Relaxed point defects in TaW (Fd-3m)

Each is one defect in a periodic cell, named by the atoms that it adds and removes. Nearby atoms may have rearranged, and its site needn't be the most stable one. Unless it was free, the lattice is the bulk crystal's, which may come from another functional.

One interstitial H atom (HTa16W16), relaxed in r2SCAN with the lattice free:
33
Lattice="-0.0032 6.4557 -6.4538 6.4557 -0.0032 -6.4538 -6.4597 -6.4597 -0.0071" pbc="T T T"
Ta 0.824 0.776 -12.111
Ta 4.056 4.008 -12.103
W -0.791 -0.836 -10.5
W 2.446 2.394 -10.49
Ta 0.829 -2.451 -8.889
Ta -2.41 0.785 -8.888
W 0.827 0.786 -8.885
Ta 4.052 0.771 -8.885
Ta 0.826 4.01 -8.877
W 4.049 4.01 -8.887
W -0.792 -4.122 -7.303
W -4.022 -0.834 -7.27
Ta -0.79 -0.793 -7.29
W 2.444 -0.834 -7.266
W -0.789 2.396 -7.269
Ta 2.44 2.394 -7.265
H -0.745 -2.493 -6.462
W -2.404 0.784 -5.655
Ta 0.827 0.782 -5.653
W 4.056 0.777 -5.652
Ta -2.445 -2.448 -5.634
W 0.884 -2.446 -5.621
W 0.825 4.011 -5.649
W -4.024 -4.065 -4.039
Ta -0.787 -4.067 -4.036
Ta -4.023 -0.828 -4.036
W -0.788 -0.827 -4.031
Ta 2.451 -0.83 -4.033
Ta -0.788 2.396 -4.041
W -2.402 -2.447 -2.425
W 0.828 0.776 -2.427
Ta -4.014 -4.062 -0.813
Ta -0.786 -0.834 -0.814

One interstitial N atom (NTa32W32), relaxed in r2SCAN with the lattice free:
65
Lattice="-6.4513 6.5073 -6.4513 6.4513 6.5074 6.4513 6.4421 6.5073 -6.4421" pbc="T T T"
W -2.422 10.548 -8.88
Ta 0.794 10.582 -8.887
W 0.794 13.821 -8.887
Ta -4.032 8.948 -7.268
W -0.814 8.947 -7.267
Ta 2.388 9.005 -7.292
W 2.402 12.204 -7.279
Ta 2.377 15.4 -7.304
W -2.421 7.317 -5.659
Ta 0.807 7.341 -5.661
W 4.026 7.651 -5.654
W 0.788 10.592 -5.654
Ta 4.026 10.633 -5.654
Ta 0.785 13.81 -5.652
W 4.026 13.781 -5.654
Ta 4.026 16.757 -5.654
Ta -4.041 5.692 -4.058
W -0.789 5.693 -4.056
Ta 2.472 5.686 -4.1
W 5.621 5.683 -4.06
W -4.027 8.947 -4.051
Ta -0.809 8.948 -4.049
W 2.397 9.001 -4.025
Ta 5.664 9.005 -4.016
Ta 2.399 12.203 -4.027
W 5.651 12.204 -4.03
W 2.381 15.401 -4.009
Ta 5.675 15.4 -4.005
Ta -2.414 7.302 -2.453
W -2.415 4.085 -2.45
Ta 0.812 4.07 -2.44
W 0.815 7.32 -2.443
Ta 4.032 7.341 -2.435
W -2.419 10.548 -2.438
Ta 0.799 10.577 -2.427
W 4.025 10.592 -2.416
Ta 7.258 10.582 -2.422
Ta 4.024 13.81 -2.413
W 7.258 13.821 -2.422
W -0.771 8.894 -0.857
W -0.787 2.494 -0.841
Ta -0.789 5.696 -0.839
W 2.428 5.693 -0.839
Ta 5.631 5.692 -0.828
Ta 2.421 8.948 -0.819
W 5.638 8.947 -0.814
W 2.399 12.201 -0.81
Ta 5.651 12.199 -0.808
W 8.883 12.19 -0.798
Ta 12.031 12.193 -0.757
Ta 0.803 0.833 0.794
W 0.822 4.085 0.787
Ta 4.031 4.07 0.792
Ta 0.825 7.302 0.786
W 4.031 7.317 0.792
W 0.81 10.548 0.791
W 7.252 10.548 0.794
Ta 4.031 10.578 0.792
N 10.477 12.216 0.797
Ta 2.43 5.692 2.413
W 5.633 5.693 2.424
W 2.423 8.947 2.399
Ta 5.64 8.948 2.404
Ta 4.029 7.341 4.02
W 7.246 7.32 4.028

One interstitial B atom (BTa32W32), relaxed in r2SCAN with the lattice free:
65
Lattice="-6.4469 6.5153 -6.447 6.4469 6.5153 6.4469 6.4527 6.5153 -6.4528" pbc="T T T"
W -2.414 10.558 -8.886
Ta 0.804 10.59 -8.893
Ta -4.023 8.957 -7.263
W -0.807 8.956 -7.267
Ta 2.386 9.029 -7.311
W 2.408 12.218 -7.289
Ta 2.383 15.405 -7.313
B 4.035 5.756 -5.662
W -2.415 7.326 -5.659
Ta 0.824 7.348 -5.664
W 4.035 7.756 -5.662
W 0.79 10.61 -5.66
Ta 4.035 10.651 -5.662
Ta 0.789 13.823 -5.658
W 4.035 13.783 -5.662
Ta 4.035 16.731 -5.662
Ta -4.044 5.699 -4.058
W -0.791 5.701 -4.059
Ta 2.449 5.685 -4.076
W 5.612 5.675 -4.084
W -4.024 8.956 -4.05
Ta -0.808 8.957 -4.055
W 2.388 9.026 -4.015
Ta 5.684 9.029 -4.013
Ta 2.406 12.216 -4.033
W 5.662 12.218 -4.035
W 2.378 15.407 -4.005
Ta 5.686 15.405 -4.01
W -2.417 4.094 -2.454
Ta -2.415 7.308 -2.455
Ta 4.037 7.348 -2.451
Ta 0.81 4.072 -2.437
W 0.813 7.329 -2.44
W 7.255 7.328 -2.442
W -2.416 10.558 -2.431
Ta 0.807 10.587 -2.434
W 4.033 10.61 -2.417
Ta 7.265 10.59 -2.431
Ta 4.031 13.823 -2.416
W 7.262 13.843 -2.435
W -0.771 2.511 -0.856
W -0.762 8.891 -0.866
Ta -0.789 5.701 -0.838
W 2.432 5.701 -0.836
Ta 5.632 5.699 -0.841
Ta 2.428 8.957 -0.819
W 5.64 8.956 -0.82
W 2.408 12.216 -0.811
Ta 5.661 12.215 -0.812
W 8.904 12.191 -0.792
Ta 12.067 12.2 -0.801
Ta 0.793 0.833 0.793
W 0.826 4.094 0.79
Ta 4.032 4.075 0.788
Ta 0.828 7.308 0.787
W 4.032 7.326 0.788
W 0.804 10.558 0.789
Ta 4.032 10.591 0.788
W 7.259 10.558 0.787
Ta 2.431 5.699 2.417
W 5.631 5.701 2.412
W 2.423 8.956 2.397
Ta 5.636 8.957 2.396
Ta 4.026 7.348 4.027
W 7.251 7.329 4.016

One interstitial C atom (CTa32W32), relaxed in r2SCAN with the lattice free:
65
Lattice="-6.4479 6.5108 -6.4479 6.4479 6.5108 6.4479 6.4467 6.5108 -6.4467" pbc="T T T"
W -2.418 10.552 -8.869
Ta 0.797 10.586 -8.877
Ta -4.027 8.952 -7.252
W -0.81 8.951 -7.254
Ta 2.387 9.015 -7.288
W 2.404 12.209 -7.271
Ta 2.38 15.402 -7.295
C 4.03 5.731 -5.645
W -2.417 7.321 -5.645
Ta 0.813 7.345 -5.649
Ta 7.247 7.345 -5.641
W 4.03 7.688 -5.645
W 0.79 10.599 -5.644
Ta 4.03 10.639 -5.645
Ta 0.787 13.816 -5.642
W 4.03 13.782 -5.645
Ta 4.03 16.75 -5.645
Ta 2.467 5.686 -4.082
W 5.604 5.68 -4.071
Ta -4.043 5.695 -4.045
W -0.789 5.697 -4.044
W -4.025 8.951 -4.037
Ta -0.808 8.952 -4.039
W 2.393 9.01 -4.008
Ta 5.673 9.015 -4.002
Ta 2.402 12.208 -4.017
W 5.656 12.209 -4.019
W 2.379 15.404 -3.994
Ta 5.68 15.402 -3.995
W -2.416 4.088 -2.439
Ta 0.811 4.071 -2.426
Ta -2.414 7.305 -2.441
W 0.814 7.324 -2.429
Ta 4.034 7.345 -2.428
W 7.248 7.321 -2.427
W -2.417 10.552 -2.422
Ta 0.802 10.582 -2.417
W 4.029 10.599 -2.404
Ta 7.263 10.586 -2.412
Ta 4.027 13.816 -2.402
W 7.26 13.831 -2.415
Ta 10.474 13.856 -2.414
W -0.779 2.5 -0.835
Ta -0.789 5.697 -0.826
W 2.429 5.697 -0.826
Ta 5.631 5.695 -0.824
W -0.766 8.893 -0.849
Ta 2.424 8.952 -0.807
W 5.639 8.951 -0.805
W 2.403 12.207 -0.799
Ta 5.657 12.206 -0.798
W 8.904 12.191 -0.771
Ta 12.041 12.196 -0.76
W 0.824 4.088 0.801
Ta 4.031 4.073 0.802
Ta 0.826 7.305 0.799
W 4.031 7.321 0.802
W 0.807 10.552 0.802
Ta 4.031 10.584 0.802
W 7.254 10.552 0.803
Ta 2.43 5.695 2.428
W 5.632 5.697 2.43
W 2.422 8.951 2.41
Ta 5.637 8.952 2.412
W 7.247 7.324 4.034
